Relaxed point defects in TlSbP2S6 (P21)

Each is one defect in a periodic cell, named by the atoms that it adds and removes. Nearby atoms may have rearranged, and its site needn't be the most stable one. Unless it was free, the lattice is the bulk crystal's, which may come from another functional.

Sb in place of one S atom (P12S35Sb7Tl6, charge -2, atomic moments summing to 0.5 μB), loosely relaxed in r2SCAN+rVV10:
60
Lattice="6.5916 7.6665 0.0475 6.3327 0 9.6407 6.8505 -7.6665 -9.5458" pbc="T T T"
P 8.785 -3.818 -7.761
S 6.268 -6.095 -7.378
S 10.477 -3.219 -6.705
P 7.993 -5.531 -6.562
Sb 8.935 -2.035 -5.012
S 12.341 -0.431 -4.841
Sb 10.678 -5.804 -4.573
Sb 11.481 2.015 -4.38
Sb 7.89 -4.62 -4.193
S 10.653 -2.906 -3.167
S 3.944 -3.012 -3.071
P 5.382 -1.583 -3.051
P 12.047 -1.404 -3.042
S 16.15 0.407 -2.743
S 9.401 0.596 -2.597
S 7.061 -2.205 -2.186
S 13.719 -2.139 -2.229
S 6.063 1.502 -2.127
S 12.603 -6.224 -2.008
S 12.469 1.617 -1.978
P 4.641 0.103 -1.8
P 17.897 -0.06 -1.73
P 11.102 0.099 -1.686
S 15.401 -4.433 0.036
S 8.766 -4.314 0.035
Tl 11.932 -3.817 -0.025
S 4.373 -0.539 0.035
Tl 1.173 -0.011 0.007
Tl 5.384 3.807 0.04
S 17.55 -0.758 0.09
S 11.06 -0.634 0.144
Tl 7.91 0.07 0.087
S 8.802 3.269 0.13
Tl 11.867 3.972 0.072
Tl 14.452 0.114 0.241
P 8.529 -3.701 1.887
P 8.534 3.918 1.967
S 13.752 -2.361 2.212
S 7.108 -2.28 2.23
S 7.124 5.319 2.307
S 6.107 1.555 2.405
S 12.618 1.635 2.456
S 10.151 -3.073 2.963
S 2.665 0.719 2.979
S 10.217 4.494 3.008
S 15.868 0.922 3.1
S 9.252 0.782 3.181
P 7.783 2.218 3.201
P 14.391 2.256 3.175
Sb 8.273 -2.112 4.627
S 5.524 -0.899 4.678
S 12.03 -0.702 4.724
Sb 8.596 5.405 4.813
Sb 11.019 1.633 5.014
S 14.12 3.14 5.043
S 7.554 3.082 5.077
P 11.823 5.964 6.536
S 10.337 4.525 6.61
S 9.323 0.695 6.768
S 13.491 5.286 7.413

P in place of one Tl atom (P13S36Sb6Tl5, charge +2), loosely relaxed in r2SCAN+rVV10:
60
Lattice="6.5916 7.6665 0.0475 6.3327 0 9.6407 6.8505 -7.6665 -9.5458" pbc="T T T"
P 8.813 -3.774 -7.718
S 6.195 -6.066 -7.361
S 10.479 -3.242 -6.683
P 7.887 -5.452 -6.604
S 12.177 -0.702 -4.96
Sb 8.842 -2.319 -4.851
S 7.878 -4.756 -4.677
Sb 11.097 1.615 -4.544
Sb 11.54 -5.937 -4.227
S 10.57 -3.075 -3.06
P 12.017 -1.576 -3.093
P 5.342 -1.588 -2.999
S 3.887 -2.995 -2.937
S 9.529 0.566 -2.827
S 16.237 0.761 -2.733
S 7.088 -2.247 -2.293
S 13.726 -2.234 -2.32
S 6.118 1.536 -2.097
S 12.58 1.511 -2.148
S 12.715 -6.235 -2.023
P 4.62 0.264 -1.887
P 11.234 0.048 -1.778
P 17.829 0.004 -1.646
Tl 11.789 -3.788 -0.017
Tl 11.961 3.806 0.032
Tl 5.596 3.987 -0.028
S 15.525 -4.704 0.097
S 8.703 -4.369 0.09
S 11.011 -0.624 0.051
Tl 14.415 0.153 0.106
S 8.848 3.217 0.091
S 17.53 -0.619 0.167
S 4.239 -0.142 0.174
Tl 7.925 0.037 0.177
P 2.263 0.744 0.493
P 8.483 -3.742 1.94
P 8.597 3.924 1.908
S 13.752 -2.37 2.021
S 7.263 5.4 2.213
S 7.086 -2.33 2.325
S 6.111 1.609 2.399
S 12.575 1.6 2.528
S 2.605 0.808 2.63
S 10.169 -3.183 2.979
S 10.277 4.447 3.001
S 15.737 0.735 3.203
S 9.239 0.78 3.172
P 7.807 2.267 3.167
P 14.346 2.231 3.265
Sb 8.497 -2.198 4.733
S 5.313 -0.673 4.672
Sb 8.621 5.455 4.686
S 11.9 -0.741 4.756
Sb 11.008 1.664 4.848
S 7.595 3.126 5.046
S 14.177 3.085 5.137
S 10.31 4.606 6.591
P 11.749 6.054 6.567
S 9.27 0.782 6.803
S 13.498 5.486 7.318

P in place of one Tl atom (P13S36Sb6Tl5, charge +4), loosely relaxed in r2SCAN+rVV10:
60
Lattice="6.5916 7.6665 0.0475 6.3327 0 9.6407 6.8505 -7.6665 -9.5458" pbc="T T T"
P 8.968 -3.841 -7.681
S 6.243 -6.039 -7.362
P 7.959 -5.506 -6.599
S 10.597 -3.308 -6.59
S 12.148 -0.751 -4.971
Sb 8.9 -2.358 -4.908
S 7.984 -4.816 -4.665
Sb 11.142 1.606 -4.523
Sb 11.42 -5.949 -3.958
P 12.009 -1.598 -3.097
S 10.573 -3.098 -2.986
S 3.918 -2.886 -2.984
P 5.342 -1.449 -3.031
S 9.562 0.565 -2.823
S 16.144 0.682 -2.57
S 13.764 -2.251 -2.348
S 7.065 -2.109 -2.301
S 12.623 1.498 -2.178
P 4.497 0.342 -1.871
S 6.018 1.682 -1.928
S 12.621 -6.359 -1.79
P 11.266 0.053 -1.772
P 17.732 -0.132 -1.484
Tl 6.138 3.734 -0.069
S 2.648 2.965 0.046
S 8.973 3.211 0.007
Tl 12.068 3.814 -0.035
S 8.723 -4.343 0.086
Tl 11.824 -3.732 0.065
S 11.067 -0.594 0.068
S 4.13 -0.275 0.107
Tl 7.989 -0.107 0.096
Tl 14.389 0.145 0.207
S 17.436 -0.941 0.254
P 2.26 0.75 0.491
P 8.625 4.043 1.787
S 7.172 5.456 1.76
P 8.475 -3.728 1.932
S 13.917 -2.418 2.067
S 6.074 1.748 2.091
S 7.076 -2.315 2.323
S 12.556 1.679 2.497
S 2.612 0.695 2.627
S 10.16 -3.146 2.99
P 7.731 2.383 3.001
S 10.184 4.597 2.954
S 9.138 0.871 3.076
S 15.729 0.759 3.2
P 14.35 2.25 3.277
Sb 8.519 -2.185 4.666
S 11.955 -0.56 4.748
Sb 10.93 1.767 4.684
S 5.292 -0.709 4.814
S 7.392 3.19 4.882
Sb 8.496 5.494 4.913
S 14.187 3.116 5.141
S 10.166 4.535 6.565
P 11.619 5.989 6.64
S 9.196 0.885 6.777
S 13.317 5.295 7.465

P in place of one Tl atom (P13S36Sb6Tl5, charge -2), loosely relaxed in r2SCAN+rVV10:
60
Lattice="6.5916 7.6665 0.0475 6.3327 0 9.6407 6.8505 -7.6665 -9.5458" pbc="T T T"
P 8.788 -3.759 -7.697
S 6.218 -5.977 -7.107
S 10.478 -3.221 -6.636
S 9.354 -6.912 -6.437
P 8.008 -5.411 -6.401
Sb 8.869 -2.178 -4.918
S 12.133 -0.688 -4.913
Sb 11.269 1.718 -4.642
Sb 11.129 -6.182 -4.491
S 7.856 -4.495 -4.53
S 4.261 -2.959 -3.216
P 5.571 -1.397 -3.187
S 10.535 -2.993 -2.989
P 11.957 -1.536 -3.019
S 16.124 0.467 -2.775
S 9.627 0.796 -2.749
S 13.672 -2.209 -2.278
S 7.234 -2.048 -2.313
S 12.6 -6.417 -2.178
S 6.049 1.655 -2.166
S 12.755 1.522 -2.12
P 4.661 0.18 -1.879
P 17.841 -0.231 -1.805
P 11.3 0.171 -1.755
S 7.924 5.54 -1.85
P 1.912 -0.553 -0.719
S 3.973 -0.764 -0.092
Tl 5.365 3.959 -0.022
S 15.377 -4.442 0.137
S 8.788 -4.263 0.123
Tl 11.923 -3.844 0.065
S 17.538 -0.774 0.062
S 11.091 -0.515 0.085
Tl 12.081 3.879 0.07
Tl 7.985 0.056 0.236
Tl 14.494 0.191 0.216
S 8.88 3.063 0.154
P 8.473 3.832 1.911
P 8.594 -3.509 1.958
S 7.088 5.279 2.131
S 7.098 -2.208 2.243
S 13.77 -2.288 2.285
S 6.013 1.505 2.337
S 12.748 1.8 2.462
S 10.275 -2.947 2.904
S 10.099 4.472 2.997
S 9.204 0.805 3.234
S 15.835 0.937 3.222
P 7.703 2.168 3.167
P 14.446 2.466 3.252
S 5.168 -0.857 4.608
S 12.168 -0.444 4.667
Sb 8.368 5.408 4.679
S 7.348 3.07 4.995
Sb 8.576 -1.988 5.161
Sb 10.994 1.863 5.19
S 14.318 3.24 5.19
P 11.641 5.696 6.42
S 9.923 4.499 6.535
S 9.237 0.734 6.877

P in place of one Tl atom (P13S36Sb6Tl5, charge -4), loosely relaxed in r2SCAN+rVV10:
60
Lattice="6.5916 7.6665 0.0475 6.3327 0 9.6407 6.8505 -7.6665 -9.5458" pbc="T T T"
P 7.355 -6.645 -8.829
P 8.686 -3.443 -7.89
S 6.186 -5.67 -7.285
P 8.305 -5.56 -7.301
S 10.344 -3.035 -6.671
S 12.254 -0.616 -4.944
Sb 8.698 -2.31 -4.809
Sb 10.246 -5.894 -4.668
Sb 11.346 1.732 -4.632
S 8.059 -4.626 -4.258
P 11.981 -1.493 -3.074
S 4.019 -3.083 -2.992
S 10.534 -2.921 -3.034
P 5.362 -1.592 -3
S 9.585 0.793 -2.793
S 16.064 0.325 -2.683
S 12.475 -6.039 -2.365
S 13.628 -2.221 -2.28
S 7.121 -2.131 -2.211
S 12.7 1.535 -2.106
S 5.895 1.516 -2.027
P 17.951 0.075 -1.825
P 11.244 0.167 -1.787
P 4.57 0.027 -1.696
S 15.516 -3.41 -0.155
Tl 12.014 -3.881 -0.144
S 11.004 -0.544 0.026
Tl 11.968 3.886 -0.019
Tl 5.428 4.025 0.012
S 8.827 -4.451 0.076
S 4.252 -0.629 0.117
S 17.716 -0.512 0.051
Tl 14.503 -0.116 0.144
Tl 7.795 0.084 0.056
S 8.904 3.113 0.095
P 8.63 -3.787 1.916
P 8.624 3.709 1.953
S 7.201 -2.358 2.206
S 6.095 1.496 2.349
S 7.288 5.196 2.267
S 13.555 -2.195 2.397
S 12.702 1.542 2.387
S 10.237 -3.186 2.981
S 10.317 4.272 2.987
S 9.26 0.562 3.109
P 7.801 2.04 3.178
P 14.363 2.236 3.209
S 2.881 -0.076 3.347
S 15.848 0.826 3.27
Sb 8.724 5.582 4.589
Sb 8.24 -2.125 4.691
S 5.831 -0.935 4.696
S 11.933 -0.654 4.819
S 7.791 2.771 5.044
Sb 10.618 1.607 5.114
S 14.052 3.113 5.061
S 10.5 4.621 6.561
P 11.979 6.016 6.573
S 9.194 0.557 6.904
S 13.642 5.395 7.501

P in place of one Tl atom (P13S36Sb6Tl5, charge +1, atomic moments summing to 0.5 μB), loosely relaxed in r2SCAN+rVV10:
60
Lattice="6.5916 7.6665 0.0475 6.3327 0 9.6407 6.8505 -7.6665 -9.5458" pbc="T T T"
P 8.687 -3.613 -7.628
S 6.103 -5.936 -7.199
S 10.395 -3.123 -6.679
P 7.847 -5.333 -6.501
S 12.219 -0.679 -4.963
Sb 8.785 -2.192 -4.701
S 7.846 -4.636 -4.585
Sb 11.13 1.646 -4.6
Sb 11.56 -5.957 -4.253
S 3.982 -3.068 -3.071
S 10.596 -3.056 -3.069
P 5.42 -1.636 -3.117
P 12.038 -1.554 -3.102
S 9.537 0.56 -2.854
S 16.253 0.752 -2.749
S 7.173 -2.304 -2.372
S 13.736 -2.232 -2.329
S 12.589 1.521 -2.155
S 6.113 1.449 -2.149
S 12.727 -6.236 -2.034
P 4.722 0.026 -1.793
P 11.238 0.065 -1.799
P 17.843 0.002 -1.655
Tl 11.813 -3.739 -0.002
S 4.492 -0.675 0.033
S 11.016 -0.61 0.029
Tl 11.927 3.834 0.023
Tl 5.526 3.889 -0.023
S 8.732 -4.342 0.069
Tl 14.388 0.183 0.121
S 8.821 3.206 0.069
S 15.353 -4.548 0.17
S 17.554 -0.616 0.16
Tl 7.86 0.001 0.164
P 1.975 1.015 0.55
P 8.494 -3.733 1.922
P 8.585 3.883 1.897
S 13.626 -2.223 2.126
S 7.228 5.343 2.227
S 7.081 -2.337 2.311
S 6.109 1.577 2.417
S 12.618 1.602 2.478
S 2.536 0.958 2.603
S 10.173 -3.139 2.952
S 10.268 4.437 2.961
S 9.274 0.742 3.171
S 15.779 0.758 3.171
P 7.841 2.197 3.161
P 14.357 2.231 3.221
Sb 8.609 5.423 4.638
Sb 8.512 -2.201 4.705
S 5.331 -0.692 4.67
S 11.987 -0.726 4.684
Sb 10.996 1.615 5.083
S 7.658 3.065 5.051
S 14.202 3.081 5.102
S 10.31 4.601 6.584
P 11.761 6.037 6.572
S 9.37 0.616 6.825
S 13.492 5.448 7.338

P in place of one Tl atom (P13S36Sb6Tl5, charge +3, atomic moments summing to 0.7 μB), loosely relaxed in r2SCAN+rVV10:
60
Lattice="6.5916 7.6665 0.0475 6.3327 0 9.6407 6.8505 -7.6665 -9.5458" pbc="T T T"
P 8.874 -3.778 -7.708
S 6.209 -6.034 -7.358
S 10.532 -3.247 -6.652
P 7.915 -5.454 -6.606
S 12.178 -0.705 -4.962
Sb 8.888 -2.324 -4.89
S 7.935 -4.768 -4.674
Sb 11.121 1.622 -4.546
Sb 11.462 -5.941 -4.116
P 12.023 -1.574 -3.091
S 10.576 -3.071 -3.037
S 3.859 -2.977 -2.966
P 5.303 -1.556 -2.998
S 9.54 0.579 -2.834
S 16.194 0.723 -2.648
S 13.743 -2.228 -2.327
S 7.021 -2.219 -2.238
S 12.595 1.519 -2.155
S 6.07 1.564 -2.094
S 12.674 -6.289 -1.947
P 4.565 0.283 -1.9
P 11.241 0.061 -1.782
P 17.797 -0.064 -1.589
Tl 5.795 3.954 -0.057
Tl 11.832 -3.739 -0.002
Tl 12.019 3.771 0.031
S 15.649 -4.668 0.109
S 8.734 -4.374 0.084
S 11.018 -0.598 0.054
S 4.206 -0.168 0.149
Tl 7.938 0.039 0.142
Tl 14.394 0.152 0.149
S 8.92 3.222 0.074
S 17.518 -0.772 0.2
P 2.266 0.769 0.482
P 8.488 -3.741 1.928
P 8.616 3.957 1.885
S 13.816 -2.367 2.059
S 7.285 5.441 2.125
S 7.092 -2.316 2.285
S 6.081 1.642 2.322
S 12.576 1.595 2.516
S 2.613 0.79 2.613
S 10.162 -3.171 2.987
S 10.263 4.44 3.018
P 7.763 2.281 3.129
S 15.745 0.747 3.203
S 9.197 0.795 3.154
P 14.344 2.232 3.26
Sb 8.496 -2.211 4.71
S 5.254 -0.684 4.707
Sb 8.6 5.451 4.736
S 11.897 -0.721 4.756
Sb 10.982 1.673 4.822
S 7.511 3.151 4.994
S 14.153 3.093 5.124
S 10.269 4.56 6.577
P 11.7 6.017 6.573
S 9.227 0.816 6.781
S 13.458 5.441 7.318

P in place of one Tl atom (P13S36Sb6Tl5, charge -1, atomic moments summing to 0.5 μB), loosely relaxed in r2SCAN+rVV10:
60
Lattice="6.5916 7.6665 0.0475 6.3327 0 9.6407 6.8505 -7.6665 -9.5458" pbc="T T T"
P 8.777 -3.782 -7.717
S 6.213 -6.004 -7.124
S 10.471 -3.244 -6.661
S 9.377 -6.916 -6.434
P 8.001 -5.434 -6.422
Sb 8.866 -2.219 -4.93
S 12.151 -0.713 -4.92
Sb 11.286 1.676 -4.597
Sb 11.108 -6.154 -4.499
S 7.847 -4.53 -4.547
S 4.164 -2.971 -3.176
P 5.51 -1.444 -3.139
S 10.544 -3.023 -3.001
P 11.966 -1.563 -3.029
S 9.613 0.741 -2.765
S 16.124 0.537 -2.746
S 13.691 -2.224 -2.287
S 7.211 -2.086 -2.328
S 12.604 -6.35 -2.158
S 12.72 1.513 -2.12
S 6.112 1.601 -2.047
P 4.689 0.215 -1.881
P 17.841 -0.159 -1.77
P 11.286 0.131 -1.755
S 7.889 5.63 -1.612
P 1.816 -0.464 -0.64
S 4.194 -0.521 -0.067
Tl 5.348 3.998 -0.056
Tl 12.018 -3.924 -0.032
Tl 11.999 3.949 -0.007
S 15.37 -4.453 0.112
S 17.527 -0.697 0.094
S 11.079 -0.551 0.078
S 8.791 -4.237 0.152
Tl 7.924 0.024 0.16
Tl 14.454 0.127 0.213
S 8.942 3.022 0.154
P 8.522 3.84 1.892
P 8.53 -3.569 1.982
S 7.155 5.299 2.079
S 13.75 -2.32 2.276
S 6.066 1.501 2.332
S 7.097 -2.208 2.36
S 12.685 1.778 2.477
S 10.2 -2.977 3.018
S 10.14 4.456 3.01
S 15.803 0.903 3.23
P 7.71 2.217 3.17
S 9.224 0.805 3.257
P 14.403 2.397 3.283
S 5.187 -0.801 4.638
S 12.086 -0.51 4.68
Sb 8.426 5.443 4.699
Sb 8.583 -2.084 4.866
Sb 10.958 1.811 4.976
S 7.377 3.112 4.997
S 14.244 3.204 5.198
S 10.009 4.556 6.535
P 11.692 5.79 6.472
S 9.338 0.815 6.766

P in place of one Sb atom (P13S36Sb5Tl6, charge -2), loosely relaxed in r2SCAN+rVV10:
60
Lattice="6.5916 7.6665 0.0475 6.3327 0 9.6407 6.8505 -7.6665 -9.5458" pbc="T T T"
P 8.679 -3.792 -7.594
S 6.243 -6.165 -7.325
S 10.443 -3.239 -6.607
S 9.422 -6.912 -6.483
P 7.89 -5.512 -6.401
P 9.521 -2.166 -4.92
S 12.503 -0.594 -4.817
Sb 11.156 -6.018 -4.642
S 7.493 -4.865 -4.545
Sb 11.595 1.765 -4.39
S 10.513 -3.041 -3.366
S 3.938 -2.996 -3.068
P 5.4 -1.553 -3.036
P 12.184 -1.584 -3.049
S 9.611 0.552 -2.791
S 16.123 0.692 -2.82
S 12.618 -6.153 -2.183
S 7.03 -2.265 -2.201
S 13.857 -2.248 -2.167
S 6.045 1.538 -2.111
S 12.6 1.503 -1.974
P 4.63 0.125 -1.787
P 17.8 0.109 -1.779
P 11.234 -0.018 -1.748
S 17.535 -0.558 0.049
S 4.357 -0.525 0.047
Tl 7.914 0.015 0.01
Tl 1.217 0.088 0.038
Tl 5.273 3.916 0.006
S 8.731 -4.342 0.06
Tl 12.021 -3.861 0.056
S 11.019 -0.724 0.081
S 8.725 3.323 0.067
Tl 11.914 3.944 0.068
S 15.384 -4.491 0.22
Tl 14.397 0.01 0.367
P 8.486 -3.702 1.896
P 8.49 3.966 1.902
S 13.634 -2.381 2.218
S 7.108 -2.261 2.239
S 7.086 5.372 2.272
S 6.056 1.615 2.398
S 12.588 1.701 2.514
S 10.177 -3.114 2.936
S 10.168 4.548 2.943
S 9.23 0.841 3.146
S 15.793 0.849 3.171
P 7.772 2.275 3.172
P 14.4 2.255 3.218
S 5.333 -0.705 4.596
Sb 8.56 -2.174 4.697
S 12.019 -0.671 4.733
Sb 8.526 5.512 4.714
Sb 11.013 1.643 5.016
S 7.546 3.148 5.037
S 14.175 3.168 5.084
P 11.712 6.101 6.513
S 10.305 4.629 6.555
S 9.308 0.72 6.791
S 13.428 5.477 7.307

P in place of one Sb atom (P13S36Sb5Tl6, charge -4), loosely relaxed in r2SCAN+rVV10:
60
Lattice="6.5916 7.6665 0.0475 6.3327 0 9.6407 6.8505 -7.6665 -9.5458" pbc="T T T"
P 8.677 -3.733 -7.599
S 6.142 -6.005 -7.281
S 10.441 -3.078 -6.655
S 9.371 -6.892 -6.471
P 7.881 -5.453 -6.401
P 9.576 -2 -4.941
S 12.636 -0.444 -4.803
Sb 10.66 -5.707 -4.682
S 7.517 -4.798 -4.524
Sb 11.691 1.945 -4.5
S 10.668 -2.893 -3.42
S 3.937 -3.004 -3.076
P 12.205 -1.432 -3.074
P 5.397 -1.606 -3.033
S 16.136 0.522 -2.812
S 9.493 0.568 -2.676
S 7.067 -2.265 -2.216
S 13.814 -2.226 -2.165
S 6.032 1.507 -2.068
S 12.64 -6.23 -2.024
S 12.541 1.64 -1.994
P 17.861 -0.001 -1.803
P 4.625 0.083 -1.796
P 11.192 0.101 -1.765
S 8.762 -4.335 0.03
Tl 11.977 -3.817 -0.016
S 17.503 -0.716 0.023
S 4.307 -0.553 0.037
Tl 7.956 0.039 -0.028
Tl 11.904 3.997 0.016
S 11.108 -0.651 0.064
Tl 1.092 0.048 0.08
S 8.817 3.282 0.116
Tl 5.301 3.859 0.086
S 15.38 -4.492 0.237
Tl 14.434 0.057 0.285
P 8.541 -3.719 1.882
P 8.532 3.928 1.952
S 7.142 -2.264 2.189
S 13.61 -2.344 2.187
S 6.144 1.52 2.319
S 7.113 5.313 2.292
S 12.544 1.711 2.459
S 10.166 -3.105 2.94
S 10.207 4.506 2.997
S 15.728 0.823 3.098
S 9.256 0.785 3.161
P 7.778 2.217 3.161
P 14.365 2.24 3.156
Sb 8.223 -2.137 4.625
S 5.59 -1.032 4.65
S 12.049 -0.677 4.754
Sb 8.59 5.396 4.873
Sb 11.007 1.604 4.993
S 7.518 3.066 5.043
S 14.127 3.123 5.042
P 11.833 5.972 6.541
S 10.334 4.53 6.633
S 9.307 0.681 6.769
S 13.485 5.317 7.467

P in place of one Sb atom (P13S36Sb5Tl6, charge -1, atomic moments summing to 0.5 μB), loosely relaxed in r2SCAN+rVV10:
60
Lattice="6.5916 7.6665 0.0475 6.3327 0 9.6407 6.8505 -7.6665 -9.5458" pbc="T T T"
P 8.674 -3.756 -7.589
S 6.255 -6.116 -7.259
S 9.435 -6.905 -6.494
S 10.435 -3.232 -6.516
P 7.936 -5.481 -6.368
P 9.43 -2.194 -4.914
S 12.435 -0.579 -4.877
Sb 11.158 -6.071 -4.626
S 7.621 -4.78 -4.525
Sb 11.515 1.78 -4.44
S 10.594 -2.981 -3.293
S 3.961 -3.027 -3.08
P 5.415 -1.571 -3.05
P 12.108 -1.517 -3.07
S 9.615 0.649 -2.856
S 16.127 0.665 -2.79
S 12.617 -6.164 -2.163
S 7.062 -2.256 -2.215
S 13.719 -2.288 -2.22
S 6.034 1.52 -2.13
S 12.626 1.511 -2.01
P 4.627 0.097 -1.8
P 11.212 0.06 -1.76
P 17.806 0.092 -1.749
S 10.958 -0.677 0.039
S 4.355 -0.55 0.035
S 8.726 3.301 0.043
Tl 5.326 3.889 -0.042
Tl 11.928 3.94 0.047
S 8.741 -4.359 0.067
Tl 11.987 -3.853 0.093
S 17.562 -0.565 0.086
Tl 7.836 0.02 0.058
Tl 1.214 0.095 0.054
S 15.409 -4.421 0.234
Tl 14.432 0.041 0.335
P 8.497 -3.713 1.903
P 8.489 3.934 1.879
S 7.112 -2.281 2.25
S 13.663 -2.324 2.262
S 7.094 5.349 2.26
S 6.036 1.606 2.408
S 12.624 1.661 2.509
S 10.189 -3.115 2.938
S 10.174 4.52 2.92
S 9.229 0.816 3.127
S 15.837 0.863 3.193
P 7.772 2.247 3.159
P 14.405 2.256 3.234
S 5.325 -0.732 4.61
Sb 8.573 -2.178 4.699
S 12.015 -0.686 4.723
Sb 8.554 5.477 4.661
Sb 10.997 1.623 5.024
S 7.563 3.127 5.021
S 14.167 3.168 5.09
P 11.707 6.079 6.539
S 10.287 4.618 6.568
S 9.3 0.684 6.78
S 13.427 5.456 7.323

P in place of one Sb atom (P13S36Sb5Tl6, charge -3, atomic moments summing to 0.5 μB), loosely relaxed in r2SCAN+rVV10:
60
Lattice="6.5916 7.6665 0.0475 6.3327 0 9.6407 6.8505 -7.6665 -9.5458" pbc="T T T"
P 8.686 -3.747 -7.621
S 6.166 -6.06 -7.327
S 10.463 -3.194 -6.645
S 9.333 -6.879 -6.457
P 7.84 -5.437 -6.423
P 9.559 -2.114 -4.946
S 12.583 -0.48 -4.816
Sb 10.83 -5.841 -4.64
S 7.448 -4.736 -4.575
Sb 11.618 1.87 -4.425
S 10.629 -2.93 -3.391
S 3.923 -2.989 -3.085
P 12.216 -1.469 -3.064
P 5.383 -1.574 -3.041
S 16.097 0.505 -2.827
S 9.599 0.601 -2.742
S 7.031 -2.258 -2.202
S 13.845 -2.222 -2.168
S 12.56 -6.183 -2.109
S 6.031 1.513 -2.08
S 12.604 1.602 -1.99
P 17.823 0.003 -1.802
P 4.61 0.1 -1.787
P 11.253 0.071 -1.746
Tl 12.012 -3.822 0.016
S 17.512 -0.664 0.038
S 4.302 -0.545 0.044
Tl 7.957 0.034 -0.024
Tl 1.118 0.063 0.04
Tl 11.894 3.971 0.038
S 8.777 -4.33 0.051
S 11.09 -0.656 0.08
S 8.785 3.287 0.099
Tl 5.312 3.862 0.067
S 15.38 -4.489 0.212
Tl 14.444 0.06 0.318
P 8.523 -3.704 1.892
P 8.521 3.932 1.937
S 7.123 -2.265 2.209
S 13.666 -2.313 2.175
S 6.116 1.54 2.336
S 7.114 5.331 2.282
S 12.588 1.691 2.474
S 10.153 -3.082 2.973
S 10.205 4.501 2.977
S 9.252 0.796 3.156
S 15.776 0.855 3.173
P 7.775 2.223 3.159
P 14.384 2.259 3.196
Sb 8.339 -2.124 4.65
S 5.48 -0.957 4.635
S 12.058 -0.674 4.742
Sb 8.614 5.401 4.828
Sb 11.012 1.614 5.011
S 7.528 3.077 5.038
S 14.126 3.162 5.064
P 11.786 5.989 6.519
S 10.321 4.53 6.632
S 9.298 0.707 6.778
S 13.456 5.36 7.427

P in place of one S atom (P13S35Sb6Tl6, charge +1), loosely relaxed in r2SCAN+rVV10:
60
Lattice="6.5916 7.6665 0.0475 6.3327 0 9.6407 6.8505 -7.6665 -9.5458" pbc="T T T"
P 8.784 -3.866 -7.488
S 6.384 -6.229 -7.033
S 10.51 -3.316 -6.514
P 8.164 -5.675 -6.347
S 12.131 -0.816 -4.789
Sb 8.93 -2.515 -4.541
Sb 11.162 1.524 -4.417
P 8.079 -5.076 -4.187
S 9.386 -6.663 -3.356
S 3.973 -3.014 -3.092
P 5.383 -1.546 -3.092
P 12.039 -1.668 -2.898
S 10.709 -3.231 -2.797
S 9.534 0.501 -2.704
S 12.714 -5.949 -2.258
S 7.077 -2.239 -2.267
S 13.812 -2.219 -2.208
S 6.018 1.554 -2.124
P 11.288 -7.26 -1.945
S 12.575 1.416 -1.945
P 4.617 0.119 -1.813
P 11.207 -0.039 -1.623
Tl 5.231 4.034 -0.151
S 17.428 -0.189 -0.102
Tl 1.148 0.173 -0.079
S 4.318 -0.571 -0.004
S 8.734 3.372 -0.045
Tl 11.913 3.894 0.034
S 8.775 -4.498 0.092
Tl 7.836 0.022 0.094
Tl 12.003 -3.864 0.202
S 10.941 -0.733 0.196
S 15.301 -4.334 0.251
Tl 14.254 -0.067 0.382
P 8.503 4.034 1.779
P 8.551 -3.802 1.906
S 7.073 5.423 2.144
S 7.178 -2.354 2.241
S 6.107 1.676 2.252
S 12.624 1.681 2.549
S 13.661 -2.584 2.694
S 10.244 -3.219 2.948
S 2.826 0.651 2.85
S 10.158 4.635 2.862
S 9.265 0.896 3.09
P 7.845 2.341 3.078
S 15.761 0.719 3.319
P 14.395 2.238 3.295
Sb 4.585 1.695 4.436
S 5.494 -0.68 4.514
Sb 8.461 5.603 4.534
Sb 8.627 -2.176 4.617
S 11.976 -0.634 4.703
S 7.559 3.214 4.926
Sb 10.998 1.705 5.057
S 14.253 3.155 5.148
P 11.671 6.255 6.439
S 10.228 4.839 6.496
S 9.301 0.704 6.744
S 13.321 5.621 7.346

P in place of one S atom (P13S35Sb6Tl6, charge +3), loosely relaxed in r2SCAN+rVV10:
60
Lattice="6.5916 7.6665 0.0475 6.3327 0 9.6407 6.8505 -7.6665 -9.5458" pbc="T T T"
P 8.703 -3.868 -7.96
S 6.406 -5.737 -7.348
S 9.788 -2.448 -7.073
P 8.31 -5.413 -6.418
S 12.288 -0.47 -4.913
S 7.865 -4.504 -4.625
Sb 8.603 -2.024 -4.589
Sb 11.381 -6.04 -4.464
Sb 11.005 1.769 -4.389
S 10.641 -2.994 -3.322
P 5.406 -1.627 -3.096
P 12.05 -1.469 -3.143
S 3.929 -3.024 -2.998
S 9.486 0.583 -2.754
S 16.213 0.697 -2.712
S 7.144 -2.339 -2.321
S 13.649 -2.262 -2.251
S 6.117 1.48 -2.187
S 12.659 -6.061 -2.008
S 12.513 1.533 -1.943
P 4.726 0.071 -1.813
P 11.205 0.024 -1.723
P 17.855 0.111 -1.628
Tl 11.598 -3.707 -0.548
S 15.587 -4.583 -0.045
S 10.944 -0.849 0.028
S 4.472 -0.573 0.028
Tl 1.372 -0.086 0.045
Tl 5.446 3.868 0.021
S 8.878 -4.358 0.099
S 8.812 3.278 0.129
Tl 11.865 3.94 0.125
S 17.632 -0.509 0.205
Tl 14.474 0.049 0.249
Tl 7.77 0.116 0.228
P 12.787 -3.653 1.852
P 8.532 -3.674 1.959
P 8.555 3.902 1.971
S 7.101 -2.293 2.282
S 7.146 5.304 2.373
S 6.07 1.626 2.526
S 12.652 1.623 2.476
S 10.163 -3.066 3.035
S 10.247 4.49 3.012
S 2.681 0.696 3.153
S 9.269 0.739 3.154
S 15.843 0.861 3.238
P 7.847 2.209 3.246
P 14.372 2.281 3.235
S 12 -0.782 4.672
S 5.447 -0.687 4.729
Sb 8.624 5.41 4.732
Sb 8.467 -2.135 4.787
Sb 11.011 1.623 5.03
S 7.713 3.044 5.134
S 14.196 3.123 5.121
P 11.797 6.097 6.648
S 10.38 4.644 6.662
S 9.384 0.608 6.761
S 13.535 5.449 7.389
